Relaxed surfaces of Cd3SiO5 (P-43m)

Miller indices refer to the conventional cell with roughly a = 5.0 Å. A slab's termination, or an adsorbate's site, needn't be the most stable one. Unless it was free, the lattice is the bulk crystal's, which may come from another functional.

A (111) slab (24 Cd, 40 O and 8 Si atoms), relaxed in r2SCAN with the first 26 atoms held:
72
Lattice="6.9044 0 0 0 11.9588 0 0 0 25.6549" pbc="T T F"
Cd 0 1.993 11.63
Si 3.452 1.993 11.63
Cd 1.726 4.983 11.63
Cd 5.178 4.983 11.63
Si 0 7.973 11.63
Cd 3.452 7.973 11.63
Cd 1.726 10.962 11.63
Cd 5.178 10.962 11.63
O 2.128 1.229 12.171
O 4.776 1.229 12.171
O 3.452 3.522 12.171
O 1.324 7.208 12.171
O 5.58 7.208 12.171
O 0 9.502 12.171
O 0 3.986 12.827
O 3.452 9.966 12.827
O 0 0 13.04
O 3.452 5.979 13.04
Cd 1.726 0.997 14.449
Cd 5.178 0.997 14.449
Si 0 3.986 14.449
Cd 3.452 3.986 14.449
Cd 1.726 6.976 14.449
Cd 5.178 6.976 14.449
Cd 0 9.966 14.449
Si 3.452 9.966 14.449
O 3.452 11.779 7.443
O 0 11.703 7.499
O 0 6.13 7.73
Cd 1.79 1.052 7.833
Cd 5.115 1.052 7.833
O 2.09 3.19 8
O 4.815 3.19 8
Cd 0 4.04 8.285
Cd 3.452 10.038 8.576
Si 3.452 3.471 8.88
Cd 1.631 6.845 8.879
Cd 5.273 6.845 8.879
Si 0 11.355 9.105
O 3.452 8.002 9.378
O 1.404 10.62 9.548
O 5.501 10.62 9.548
O 3.452 4.96 9.571
O 0 0.927 9.731
O 3.452 2.18 9.985
O 0 7.872 10.02
O 0 4.395 10.383
O 0 5.61 14.913
O 2.099 9.143 14.922
O 4.805 9.143 14.922
O 1.319 3.313 15.077
O 5.586 3.313 15.077
O 3.452 11.412 15.094
O 3.452 1.95 15.533
O 3.452 6.092 15.647
O 0 11.88 15.632
O 0 8.012 16.617
Cd 0 5.92 17.242
Cd 3.452 0.251 17.329
Cd 1.85 2.928 17.296
Cd 5.054 2.928 17.296
Si 3.452 6.077 17.291
Cd 1.761 9.065 17.276
Cd 5.143 9.065 17.276
Si 0 11.953 17.28
O 0 1.592 17.654
O 2.062 5.298 17.728
O 4.843 5.298 17.728
O 1.39 11.163 17.745
O 5.514 11.163 17.745
O 3.452 7.693 17.754
O 3.452 2.091 18.412

A (100) slab (18 Cd, 30 O and 6 Si atoms), relaxed in r2SCAN:
54
Lattice="4.8822 0 0 0 9.7644 0 0 0 29.0265" pbc="T T F"
Cd 2.392 0.225 7.473
Cd 0.191 7.592 7.522
O 0.184 9.725 7.462
O 2.313 7.818 7.812
O 3.921 5.899 8.228
O 1.267 3.153 8.809
Si 2.964 6.962 9.054
O 3.089 1.268 9.174
Cd 0.171 4.746 9.621
Cd 0.005 0.234 9.734
Si 2.234 2.459 9.853
O 4.002 7.933 9.858
O 1.9 6.329 10.086
O 3.214 3.449 10.706
O 1.301 1.636 10.986
O 0.16 5.143 11.875
Cd 0.016 7.325 11.862
Cd 2.442 5.128 11.986
Cd 2.438 0.158 12.111
O 4.53 9.475 12.074
Cd 4.793 2.87 12.191
O 1.631 8.273 13.364
O 3.419 1.778 13.566
O 1.442 3.57 13.728
O 3.401 6.295 13.697
Cd 4.873 0.09 14.277
Si 2.495 7.427 14.452
Si 2.387 2.545 14.574
Cd 0.009 4.973 14.75
O 1.481 1.413 15.329
O 3.44 8.452 15.299
O 1.464 6.66 15.461
O 3.251 3.391 15.662
Cd 0.089 7.753 16.836
Cd 2.444 5.04 16.916
Cd 2.44 0.246 17.04
O 0.352 4.593 16.953
O 4.722 0.261 17.151
Cd 4.866 2.443 17.165
O 3.581 6.518 18.041
O 1.668 8.331 18.321
O 2.982 1.447 18.941
O 0.88 3.051 19.168
Si 2.648 7.341 19.174
Cd 4.877 5.116 19.293
Cd 4.711 9.628 19.405
O 1.794 6.15 19.852
Si 1.918 2.08 19.973
O 3.615 8.035 20.217
O 0.961 1.017 20.799
O 2.569 2.936 21.214
Cd 4.691 2.71 21.505
O 4.699 4.843 21.565
Cd 2.49 5.108 21.554

A (111) slab (24 Cd, 40 O and 8 Si atoms), relaxed in r2SCAN with the first 26 atoms held:
72
Lattice="6.9044 0 0 0 11.9588 0 0 0 24.9985" pbc="T T F"
Cd 1.726 0.997 11.63
Cd 5.178 0.997 11.63
Si 0 3.986 11.63
Cd 3.452 3.986 11.63
Cd 1.726 6.976 11.63
Cd 5.178 6.976 11.63
Cd 0 9.966 11.63
Si 3.452 9.966 11.63
O 0 2.457 12.171
O 1.324 4.751 12.171
O 5.58 4.751 12.171
O 3.452 8.437 12.171
O 2.128 10.73 12.171
O 4.776 10.73 12.171
O 3.452 1.993 12.827
O 0 7.973 12.827
O 0 0 13.04
O 3.452 5.979 13.04
Cd 0 1.993 14.449
Si 3.452 1.993 14.449
Cd 1.726 4.983 14.449
Cd 5.178 4.983 14.449
Si 0 7.973 14.449
Cd 3.452 7.973 14.449
Cd 1.726 10.962 14.449
Cd 5.178 10.962 14.449
O 6.21 4.752 7.523
O 4.147 10.731 7.523
O 6.83 1.445 7.974
O 3.526 7.424 7.974
Cd 0.985 3.383 8.1
O 2.775 4.666 8.089
Cd 2.468 9.362 8.1
O 0.677 10.645 8.089
Cd 4.835 3.637 8.695
Cd 5.522 9.617 8.695
Si 0.442 0.154 8.818
Si 3.011 6.133 8.818
Cd 3.921 0.36 8.896
Cd 6.436 6.34 8.896
O 1.83 0.632 9.556
O 1.622 6.611 9.556
O 6.88 4.024 10.032
O 4.123 5.734 10.004
O 3.476 10.004 10.032
O 6.233 11.713 10.004
O 4.063 2.26 10.158
O 6.293 8.239 10.158
O 3.45 0.442 15.029
O 2.11 2.771 15.029
O 4.797 2.767 15.025
O 0.002 6.422 15.029
O 5.56 8.746 15.025
O 1.342 8.75 15.029
O 6.9 0 15.739
O 3.457 5.979 15.739
O 0 3.986 16.71
O 3.453 9.966 16.71
Cd 3.451 0.062 17.329
Cd 1.78 2.958 17.329
Cd 5.124 2.958 17.328
Cd 0.001 6.042 17.329
Cd 1.673 8.938 17.329
Cd 5.232 8.937 17.328
Si 6.902 -0.001 17.378
Si 3.454 5.979 17.378
O 1.38 0.797 17.861
O 5.521 0.798 17.864
O 3.453 4.383 17.862
O 2.072 6.777 17.861
O 4.836 6.777 17.864
O 6.903 10.362 17.862

A (211) slab (18 Cd, 30 O and 6 Si atoms), relaxed in r2SCAN with the first 23 atoms held:
54
Lattice="6.9044 0 0 0 8.4562 0 0 0 26.8713" pbc="T T F"
O 0 1.95 11.176
O 2.128 4.769 11.477
O 4.776 4.769 11.477
Cd 1.726 7.047 11.709
Cd 5.178 7.047 11.709
Si 0 1.409 12.705
Cd 3.452 1.409 12.705
O 0 5.637 12.705
O 0 8.244 12.705
O 3.452 7.587 13.169
O 1.324 1.95 13.47
O 5.58 1.95 13.47
Cd 1.726 4.228 13.702
Cd 5.178 4.228 13.702
O 3.452 2.819 14.698
O 3.452 5.425 14.698
Cd 0 7.047 14.698
Si 3.452 7.047 14.698
O 0 4.769 15.163
O 2.128 7.587 15.463
O 4.776 7.587 15.463
Cd 1.726 1.409 15.695
Cd 5.178 1.409 15.695
O 0.735 6.764 7.42
Cd 1.26 4.885 8.063
O 5.804 0.042 8.414
Si 0.144 7.465 8.751
O 0.34 3.216 8.86
Cd 3.85 7.511 9.018
O 3.266 5.463 9.219
Cd 5.376 1.835 9.588
O 1.481 8.115 9.55
Cd 1.738 1.771 9.723
O 6.439 6.408 9.843
O 3.522 2.959 10.013
Si 3.454 4.503 10.534
O 4.012 0.33 10.82
Cd 6.874 4.383 10.797
O 6.888 2.435 16.581
Cd 3.514 4.142 16.616
Si 6.896 4.115 16.665
O 3.424 1.871 17.138
O 1.363 4.514 17.416
O 5.551 4.607 17.388
O 6.893 7.914 17.717
Cd 1.802 6.802 17.945
Cd 5.104 6.726 18.038
O 3.473 8.12 18.553
Si 3.496 1.25 18.676
Cd 6.808 1.376 18.762
O 3.391 5.551 18.797
O 2.077 1.809 19.412
O 4.807 1.87 19.397
Cd 2.652 3.809 19.412

A (110) slab (9 Cd, 15 O and 3 Si atoms), relaxed in r2SCAN:
27
Lattice="4.8822 0 0 0 6.9044 0 0 0 24.7367" pbc="T T F"
O 1.618 0.271 7.474
Cd 0.195 5.685 7.607
O 0.393 3.866 8.623
Si 2.418 0.143 8.869
Cd 2.47 3.425 8.89
O 3.306 5.655 8.916
O 3.361 1.457 9.098
O 1.438 6.843 10.174
Cd 4.869 5.01 10.639
Cd 4.819 1.458 10.719
O 1.334 3.175 11.048
O 3.24 1.85 12.368
Si 2.286 3.174 12.368
O 3.222 4.505 12.368
Cd 2.352 6.63 12.368
O 4.853 6.555 12.368
O 1.334 3.175 13.689
Cd 4.819 1.458 14.018
Cd 4.869 5.01 14.098
O 1.438 6.843 14.563
O 3.361 1.457 15.638
Cd 2.47 3.425 15.847
O 3.306 5.655 15.821
Si 2.418 0.143 15.867
O 0.393 3.866 16.114
Cd 0.195 5.685 17.129
O 1.618 0.271 17.263
